Relaxed surfaces of Be7Pd9Mg2 (Cmmm)

Miller indices refer to the conventional cell with roughly a = 4.1 Å, b = 37.3 Å, c = 2.9 Å. A slab's termination, or an adsorbate's site, needn't be the most stable one. Unless it was free, the lattice is the bulk crystal's, which may come from another functional.

A (010) slab (7 Be, 2 Mg and 9 Pd atoms), relaxed in RPBE:
18
Lattice="2.8763 0 0 0 4.193 0 0 0 31.3357" pbc="T T F"
Mg 0 0 7.094
Pd 1.438 2.097 7.868
Pd 1.438 0 9.802
Be 0 2.097 9.759
Be 0 0 11.69
Pd 1.438 2.097 11.755
Pd 1.438 0 13.703
Be 0 2.097 13.703
Be 0 0 15.668
Pd 1.438 2.097 15.668
Pd 1.438 0 17.632
Be 0 2.097 17.632
Be 0 0 19.645
Pd 1.438 2.097 19.58
Pd 1.438 0 21.534
Be 0 2.097 21.576
Pd 1.438 2.097 23.468
Mg 0 0 24.242

A (010) slab with C added as an adsorbate (14 Be, 1 C, 4 Mg and 18 Pd atoms), relaxed in RPBE with the first 28 atoms held:
37
Lattice="2.8763 4.193 0 -2.8763 4.193 0 0 0 31.3357" pbc="T T F"
Mg 0 0 5.844
Mg 0 4.193 5.844
Pd -1.438 2.097 6.618
Pd 1.438 2.097 6.618
Be 0 2.097 8.509
Be 0 6.29 8.509
Pd -1.438 4.193 8.552
Pd 1.438 4.193 8.552
Be 0 0 10.44
Be 0 4.193 10.44
Pd -1.438 2.097 10.505
Pd 1.438 2.097 10.505
Be 0 2.097 12.453
Pd -1.438 4.193 12.453
Pd 1.438 4.193 12.453
Be 0 6.29 12.453
Be 0 0 14.418
Pd -1.438 2.097 14.418
Pd 1.438 2.097 14.418
Be 0 4.193 14.418
Be 0 2.097 16.382
Pd -1.438 4.193 16.382
Pd 1.438 4.193 16.382
Be 0 6.29 16.382
Pd -1.438 2.097 18.33
Pd 1.438 2.097 18.33
Be 0 0 18.395
Be 0 4.193 18.395
Be 0 6.29 20.233
Be 0 2.097 20.288
Pd -1.438 4.193 20.317
Pd 1.438 4.193 20.317
Pd -1.428 2.097 22.256
Pd 1.428 2.097 22.256
Mg 0 4.271 23.149
Mg 0 8.308 23.149
C 0 2.097 23.697

A (010) slab with C added as an adsorbate (14 Be, 1 C, 4 Mg and 18 Pd atoms), relaxed in RPBE with the first 28 atoms held:
37
Lattice="2.8763 4.193 0 -2.8763 4.193 0 0 0 31.3357" pbc="T T F"
Mg 0 0 5.844
Mg 0 4.193 5.844
Pd -1.438 2.097 6.618
Pd 1.438 2.097 6.618
Be 0 2.097 8.509
Be 0 6.29 8.509
Pd -1.438 4.193 8.552
Pd 1.438 4.193 8.552
Be 0 0 10.44
Be 0 4.193 10.44
Pd -1.438 2.097 10.505
Pd 1.438 2.097 10.505
Be 0 2.097 12.453
Pd -1.438 4.193 12.453
Pd 1.438 4.193 12.453
Be 0 6.29 12.453
Be 0 0 14.418
Pd -1.438 2.097 14.418
Pd 1.438 2.097 14.418
Be 0 4.193 14.418
Be 0 2.097 16.382
Pd -1.438 4.193 16.382
Pd 1.438 4.193 16.382
Be 0 6.29 16.382
Pd -1.438 2.097 18.33
Pd 1.438 2.097 18.33
Be 0 0 18.395
Be 0 4.193 18.395
Pd 1.439 4.159 20.241
Be -0.041 2.086 20.294
Pd -1.438 4.192 20.324
Be 0.042 6.276 20.295
Pd 1.435 2.15 22.178
Pd 1.439 6.169 22.217
Mg -0.03 4.071 23.267
Mg 0.014 8.247 23.288
C -1.458 5.612 23.958

A (010) slab with C added as an adsorbate (14 Be, 1 C, 4 Mg and 18 Pd atoms), relaxed in RPBE with the first 28 atoms held:
37
Lattice="2.8763 4.193 0 -2.8763 4.193 0 0 0 31.3357" pbc="T T F"
Mg 0 0 5.844
Mg 0 4.193 5.844
Pd -1.438 2.097 6.618
Pd 1.438 2.097 6.618
Be 0 2.097 8.509
Be 0 6.29 8.509
Pd -1.438 4.193 8.552
Pd 1.438 4.193 8.552
Be 0 0 10.44
Be 0 4.193 10.44
Pd -1.438 2.097 10.505
Pd 1.438 2.097 10.505
Be 0 2.097 12.453
Pd -1.438 4.193 12.453
Pd 1.438 4.193 12.453
Be 0 6.29 12.453
Be 0 0 14.418
Pd -1.438 2.097 14.418
Pd 1.438 2.097 14.418
Be 0 4.193 14.418
Be 0 2.097 16.382
Pd -1.438 4.193 16.382
Pd 1.438 4.193 16.382
Be 0 6.29 16.382
Pd -1.438 2.097 18.33
Pd 1.438 2.097 18.33
Be 0 0 18.395
Be 0 4.193 18.395
Be -0.139 2.097 20.301
Pd -1.438 4.204 20.28
Pd 1.438 4.182 20.28
Be 0.139 6.29 20.301
Pd 1.438 2.097 22.071
Pd -1.438 2.097 22.305
Mg 0 0 23.44
Mg 0 4.193 23.44
C 1.438 2.097 24.015

A (010) slab with CH3 added as an adsorbate (14 Be, 1 C, 3 H, 4 Mg and 18 Pd atoms), relaxed in RPBE with the first 28 atoms held:
40
Lattice="2.8763 4.193 0 -2.8763 4.193 0 0 0 31.3357" pbc="T T F"
Mg 0 0 5.844
Mg 0 4.193 5.844
Pd -1.438 2.097 6.618
Pd 1.438 2.097 6.618
Be 0 2.097 8.509
Be 0 6.29 8.509
Pd -1.438 4.193 8.552
Pd 1.438 4.193 8.552
Be 0 0 10.44
Be 0 4.193 10.44
Pd -1.438 2.097 10.505
Pd 1.438 2.097 10.505
Be 0 2.097 12.453
Pd -1.438 4.193 12.453
Pd 1.438 4.193 12.453
Be 0 6.29 12.453
Be 0 0 14.418
Pd -1.438 2.097 14.418
Pd 1.438 2.097 14.418
Be 0 4.193 14.418
Be 0 2.097 16.382
Pd -1.438 4.193 16.382
Pd 1.438 4.193 16.382
Be 0 6.29 16.382
Pd -1.438 2.097 18.33
Pd 1.438 2.097 18.33
Be 0 0 18.395
Be 0 4.193 18.395
Be -0.002 2.098 20.298
Pd -1.438 4.194 20.266
Pd 1.438 4.195 20.312
Be 0.001 6.291 20.298
Pd -1.438 2.161 22.159
Pd -1.438 6.232 22.158
Mg 0.07 4.198 23.19
Mg 2.805 4.198 23.177
C 1.431 4.225 25.082
H 0.735 3.485 25.518
H 2.412 3.92 25.498
H 1.207 5.204 25.533

A (010) slab with CH3 added as an adsorbate (14 Be, 1 C, 3 H, 4 Mg and 18 Pd atoms), relaxed in RPBE with the first 28 atoms held:
40
Lattice="2.8763 4.193 0 -2.8763 4.193 0 0 0 31.3357" pbc="T T F"
Mg 0 0 5.844
Mg 0 4.193 5.844
Pd -1.438 2.097 6.618
Pd 1.438 2.097 6.618
Be 0 2.097 8.509
Be 0 6.29 8.509
Pd -1.438 4.193 8.552
Pd 1.438 4.193 8.552
Be 0 0 10.44
Be 0 4.193 10.44
Pd -1.438 2.097 10.505
Pd 1.438 2.097 10.505
Be 0 2.097 12.453
Pd -1.438 4.193 12.453
Pd 1.438 4.193 12.453
Be 0 6.29 12.453
Be 0 0 14.418
Pd -1.438 2.097 14.418
Pd 1.438 2.097 14.418
Be 0 4.193 14.418
Be 0 2.097 16.382
Pd -1.438 4.193 16.382
Pd 1.438 4.193 16.382
Be 0 6.29 16.382
Pd -1.438 2.097 18.33
Pd 1.438 2.097 18.33
Be 0 0 18.395
Be 0 4.193 18.395
Be 0.06 2.097 20.304
Pd -1.443 4.236 20.288
Pd 1.434 4.15 20.288
Be -0.056 6.29 20.31
Pd -1.417 2.097 22.1
Pd -1.431 6.29 22.413
Mg 0.005 4.207 22.812
Mg 0.005 8.372 22.812
C -1.243 6.29 24.674
H 0.635 2.097 25.131
H -0.706 5.42 25.088
H -0.706 7.159 25.088
